Relaxed structures: MnAt2

One point defect at a time was put into MnAt2: At vacancy; Mn-on-At antisite; Mn interstitial. The perfect cell has 36 atoms. Its lattice was held, and the atoms relaxed.

MnAt2 (C2/m), spin-polarized, relaxed in r2SCAN+rVV10:
{"group": "C2/m", "cell": {"a": 7.342, "b": 4.223, "c": 7.007, "beta": 90.15}, "sites": [["At", "4i", 0.1665, 0.5, 0.2465], ["Mn", "2a", 0, 0, 0]]}

A neutral At vacancy in MnAt2 (C2/m), 36-atom cell, spin-polarized, relaxed in r2SCAN+rVV10:
35
Lattice="-6.3348 3.68 7.0123 6.3348 3.68 7.0123 6.3348 11.0043 -6.9927" pbc="T T T"
At 2.121 8.54 -1.7
At 6.335 8.6 -1.697
At 4.221 12.268 -1.699
At 8.449 12.268 -1.699
Mn 2.36 3.812 -0.122
Mn 0 7.343 0.033
Mn 4.229 7.343 0.026
Mn 2.134 11.002 0.012
Mn 6.335 11.017 0.027
Mn 4.24 14.684 0.049
Mn 8.43 14.684 0.049
At 0 9.793 1.715
At 2.066 13.487 1.742
At 10.604 13.487 1.742
At 2.109 6.055 1.756
At 4.219 9.783 1.754
At 8.451 9.783 1.754
At 6.335 13.448 1.767
At -2.025 8.637 5.196
At 2.025 8.637 5.196
At 6.335 15.806 5.191
At 0 4.908 5.306
At 4.214 12.22 5.313
At -4.286 4.947 5.415
At 4.286 4.947 5.415
At 6.335 8.513 5.416
Mn 3.975 7.492 6.891
Mn 6.335 18.076 6.874
Mn 0 7.349 7.029
Mn 2.105 11.023 7.038
Mn 4.201 14.682 7.024
At 0 9.791 8.746
At -2.15 6.144 8.751
At 2.15 6.144 8.751
At 4.226 9.735 8.768

A neutral At vacancy in MnAt2 (C2/m), 36-atom cell, spin-polarized, relaxed in rVV10:
35
Lattice="-6.3859 3.7206 6.9174 6.3859 3.7206 6.9174 6.3859 11.0993 -6.8842" pbc="T T T"
At 2.14 8.607 -1.696
At 6.386 8.667 -1.694
At 4.259 12.371 -1.707
At 8.513 12.371 -1.707
Mn 2.382 3.852 -0.132
Mn 0 7.427 0.042
Mn 4.26 7.405 0.038
Mn 2.156 11.123 0.021
Mn 6.386 11.12 0.029
Mn 4.269 14.812 0.067
Mn 8.502 14.812 0.067
At 0 9.908 1.723
At 2.117 6.11 1.768
At 4.256 9.885 1.764
At 8.515 9.885 1.764
At 2.087 13.621 1.772
At 6.386 13.583 1.787
At 10.685 13.621 1.772
At -2.035 8.708 5.092
At 2.035 8.708 5.092
At 6.386 15.953 5.096
At 0 4.94 5.212
At 4.246 12.327 5.221
At -4.33 4.997 5.334
At 4.33 4.997 5.334
At 6.386 8.585 5.316
Mn 4.004 7.573 6.786
Mn 6.386 18.226 6.795
Mn 4.23 14.844 6.938
Mn 0 7.407 6.955
Mn 2.126 11.125 6.955
At -2.179 6.232 8.674
At 2.179 6.232 8.674
At 4.269 9.831 8.686
At 0 9.896 8.665

A neutral Mn-on-At antisite in MnAt2 (C2/m), 36-atom cell, spin-polarized, relaxed in r2SCAN+rVV10:
36
Lattice="-6.3348 3.68 7.0123 6.3348 3.68 7.0123 6.3348 11.0043 -6.9927" pbc="T T T"
At 2.132 8.558 -1.664
At 6.335 8.571 -1.659
At 4.228 12.266 -1.685
At 8.441 12.266 -1.685
Mn 2.128 3.841 0.048
Mn 2.118 11.036 0.037
Mn 6.335 11.021 0.041
Mn 4.22 7.342 0.073
Mn 0 7.374 0.051
Mn 4.224 14.697 0.077
Mn 8.446 14.697 0.077
Mn 0 2.237 0.268
At 2.084 6.158 1.822
At 0 9.829 1.763
At 4.222 9.805 1.775
At 8.447 9.805 1.775
At 2.121 13.468 1.811
At 6.335 13.461 1.779
At 10.549 13.468 1.811
At 6.335 15.77 5.205
At 0 4.908 5.334
At -2.092 8.593 5.33
At 2.092 8.593 5.33
At 6.335 8.657 5.28
At 4.202 12.238 5.348
At -4.263 4.88 5.367
At 4.263 4.88 5.367
Mn 4.217 14.716 7.049
Mn 6.335 17.965 7.029
Mn 0 7.337 7.09
Mn 4.207 7.521 7.06
Mn 2.115 11.022 7.086
At -2.167 6.143 8.78
At 2.167 6.143 8.78
At 0 9.799 8.806
At 4.25 9.838 8.834

A neutral Mn-on-At antisite in MnAt2 (C2/m), 36-atom cell, spin-polarized, relaxed in rVV10:
36
Lattice="-6.3859 3.7206 6.9174 6.3859 3.7206 6.9174 6.3859 11.0993 -6.8842" pbc="T T T"
At 2.145 8.645 -1.654
At 6.386 8.645 -1.653
At 4.27 12.39 -1.674
At 8.502 12.39 -1.674
Mn 2.09 3.814 0.006
Mn 4.242 7.385 0.072
Mn 0 7.46 0.075
Mn 6.386 11.105 0.06
Mn 2.123 11.172 0.051
Mn 0 14.494 0.051
Mn 4.277 14.826 0.116
Mn 8.494 14.826 0.116
Mn 0 2.284 0.291
At 2.084 6.148 1.811
At 0 9.927 1.784
At 4.241 9.886 1.785
At 8.531 9.886 1.785
At 2.126 13.62 1.843
At 6.386 13.569 1.822
At 10.645 13.62 1.843
At 6.386 15.977 5.127
At 0 4.952 5.24
At -2.118 8.667 5.22
At 2.118 8.667 5.22
At 6.386 8.736 5.175
At -4.295 4.952 5.281
At 4.295 4.952 5.281
At 4.24 12.365 5.263
Mn 4.296 7.535 6.924
Mn 0 7.419 6.978
Mn 2.143 11.106 6.99
Mn 4.263 14.892 6.968
At -2.215 6.224 8.68
At 2.215 6.224 8.68
At 0 9.891 8.716
At 4.302 9.868 8.729

A neutral Mn interstitial in MnAt2 (C2/m), 36-atom cell, spin-polarized, relaxed in r2SCAN+rVV10:
37
Lattice="-6.3348 3.68 7.0123 6.3348 3.68 7.0123 6.3348 11.0043 -6.9927" pbc="T T T"
Mn 6.335 11.015 -6.711
Mn 6.335 11.002 -3.967
At 6.335 8.589 -1.782
At 2.085 8.522 -1.741
At 4.22 12.24 -1.742
At 8.45 12.24 -1.742
Mn 2.182 3.693 -0.018
Mn 0 7.315 0.034
Mn 4.191 7.326 0
Mn 2.069 10.899 -0.03
Mn 6.335 11.02 0.009
At 2.13 6.111 1.748
At 4.23 9.771 1.694
At 8.44 9.771 1.694
At 6.335 13.478 1.7
At 0 2.622 1.849
At 0 9.752 1.763
At 2.273 13.357 1.81
At 10.396 13.357 1.81
At 0 4.968 5.266
At 6.335 8.548 5.328
At -2.098 8.593 5.269
At 2.098 8.593 5.269
At 4.25 12.202 5.271
At -4.263 4.887 5.4
At 4.263 4.887 5.4
At 6.335 15.959 5.409
Mn -2.066 3.787 7.001
Mn 2.066 3.787 7.001
Mn 0 7.38 7.036
Mn 4.153 7.373 6.994
Mn 2.143 11.006 7.013
Mn 4.266 14.579 6.982
At 0 9.82 8.725
At -2.095 6.15 8.781
At 2.095 6.15 8.781
At 4.205 9.791 8.761

A neutral Mn interstitial in MnAt2 (C2/m), 36-atom cell, spin-polarized, relaxed in rVV10:
37
Lattice="-6.3859 3.7206 6.9174 6.3859 3.7206 6.9174 6.3859 11.0993 -6.8842" pbc="T T T"
Mn 6.386 11.109 -6.61
Mn 6.386 11.109 -3.836
At 6.386 8.659 -1.774
At 2.099 8.571 -1.747
At 4.246 12.341 -1.724
At 8.526 12.341 -1.724
Mn 2.209 3.73 -0.039
Mn 4.21 7.392 0.018
Mn 2.078 10.959 -0.037
Mn 6.386 11.119 0.039
Mn 0 7.386 0.053
At 4.259 9.877 1.72
At 8.513 9.877 1.72
At 6.386 13.628 1.721
At 0 2.626 1.835
At 2.142 6.165 1.767
At 0 9.854 1.784
At 2.278 13.497 1.805
At 10.493 13.497 1.805
At 0 5.011 5.159
At 6.386 8.614 5.228
At -2.109 8.672 5.167
At 2.109 8.672 5.167
At 4.287 12.291 5.171
At -4.295 4.925 5.283
At 4.295 4.925 5.283
At 6.386 16.08 5.311
Mn -2.077 3.879 6.918
Mn 2.077 3.879 6.918
Mn 0 7.464 6.949
Mn 4.177 7.45 6.879
Mn 2.176 11.112 6.935
Mn 4.307 14.68 6.88
At 0 9.945 8.639
At -2.113 6.241 8.701
At 2.113 6.241 8.701
At 4.244 9.885 8.684
